Relaxed structures from a DFT study of one Al atom on free-standing monolayer h-BN with a single B vacancy, at 2% biaxial tension

They can include metastable forms and reference structures, such as a clean host or a free molecule. Learned potentials proposed many of the starting structures, and made any amorphous part.

A slab (AlB35N36), relaxed in r2SCAN+rVV10:
72
Lattice="15.2964 0 0 -7.6482 13.247 0 0 0 14" pbc="T T F"
B 5.138 0.002 6.896
B 7.647 0.003 6.884
B 10.155 0.002 6.896
N 5.11 1.475 6.902
N 7.647 1.475 6.888
N 10.184 1.475 6.902
B 3.833 2.214 6.919
B 6.377 2.213 6.893
B 8.917 2.213 6.893
B 11.46 2.214 6.92
N 3.832 3.689 6.902
N 6.376 3.682 6.893
N 8.918 3.682 6.893
N 11.462 3.689 6.902
N -1.302 3.75 6.911
N 1.299 3.75 6.911
B 5.104 4.418 6.893
B 7.647 4.416 6.892
B 10.19 4.418 6.893
B -0.001 4.455 6.903
B 2.57 4.451 6.896
B 12.724 4.451 6.896
N -2.558 5.907 6.883
N -0.001 5.913 6.885
N 2.555 5.907 6.883
N 5.1 5.886 6.888
N 7.647 5.884 6.893
N 10.194 5.886 6.888
B -1.279 6.635 6.881
B 1.276 6.635 6.881
B 3.825 6.622 6.884
B 6.374 6.617 6.893
B 8.92 6.617 6.893
B 11.468 6.622 6.884
N -3.812 8.08 6.883
N -1.272 8.098 6.878
N 1.269 8.098 6.878
N 3.81 8.08 6.883
N 6.369 8.083 6.902
N 8.925 8.083 6.902
B -2.542 8.824 6.881
B -0.001 8.832 6.877
B 2.539 8.824 6.881
B 5.078 8.795 6.896
B 7.647 8.819 6.919
B 10.215 8.795 6.896
N -5.052 10.246 6.911
N 5.049 10.246 6.911
N -2.529 10.291 6.884
N -0.001 10.299 6.878
N 2.526 10.291 6.885
B -3.791 11.02 6.903
B -1.265 11.036 6.881
B 1.262 11.036 6.881
B 3.789 11.02 6.903
N -3.751 12.498 6.911
N -1.256 12.508 6.883
N 1.253 12.508 6.883
N 3.749 12.498 6.911
N 2.562 1.48 6.961
N 12.732 1.48 6.961
N -0.001 1.711 7.043
B -1.305 2.302 6.972
B 1.302 2.302 6.971
N 7.647 10.288 6.961
B -6.307 10.967 6.971
B 6.305 10.967 6.972
N -6.168 12.392 7.042
N 6.165 12.392 7.043
B -5.004 13.225 6.971
B 5.001 13.225 6.972
Al -0.001 0 7.123

A slab (B35N36, net moment 1 μB), relaxed in r2SCAN+rVV10:
71
Lattice="15.2964 0 0 -7.6482 13.247 0 0 0 14" pbc="T T F"
B 2.584 0.014 0.006
B 5.114 0.001 0.007
B 7.647 0.001 0.007
B 10.182 0.005 0.006
B 12.714 0.025 0.004
N 2.56 1.479 0.006
N 5.103 1.473 0.006
N 7.645 1.473 0.006
N 10.186 1.476 0.005
N 12.723 1.488 0.004
N -0.014 1.697 0.003
B 1.303 2.232 0.006
B 3.832 2.213 0.007
B 6.373 2.209 0.006
B 8.915 2.211 0.006
B 11.454 2.219 0.005
B 13.978 2.244 0.005
N -1.292 3.72 0.006
N 1.28 3.712 0.007
N 3.827 3.684 0.007
N 6.372 3.68 0.006
N 8.917 3.681 0.006
N 11.461 3.689 0.006
B -0.004 4.435 0.008
B 2.557 4.43 0.008
B 5.099 4.416 0.006
B 7.644 4.414 0.006
B 10.189 4.418 0.006
B 12.731 4.435 0.007
N -2.554 5.898 0.008
N -0.001 5.901 0.009
N 2.55 5.896 0.008
N 5.097 5.886 0.007
N 7.645 5.883 0.006
N 10.194 5.887 0.007
B -1.277 6.63 0.009
B 1.274 6.63 0.009
B 3.824 6.624 0.007
B 6.371 6.616 0.006
B 8.92 6.616 0.006
B 11.469 6.623 0.008
N -3.818 8.087 0.008
N -1.272 8.098 0.009
N 1.274 8.098 0.009
N 3.819 8.092 0.007
N 6.37 8.084 0.006
N 8.924 8.083 0.006
B -2.545 8.828 0.009
B 0.001 8.833 0.009
B 2.547 8.831 0.008
B 5.094 8.817 0.006
B 7.648 8.811 0.006
B 10.205 8.81 0.007
N -5.074 10.27 0.007
N -2.539 10.297 0.009
N 0.001 10.302 0.009
N 2.543 10.3 0.007
N 5.081 10.283 0.005
N 7.65 10.276 0.005
B -3.81 11.028 0.008
B -1.27 11.037 0.008
B 1.272 11.039 0.008
B 3.814 11.034 0.006
B 6.378 10.999 0.004
B 8.931 10.985 0.006
N -6.186 12.387 0.005
N 6.2 12.412 0.003
N -3.794 12.501 0.007
N -1.268 12.509 0.008
N 1.268 12.51 0.007
N 3.797 12.507 0.005
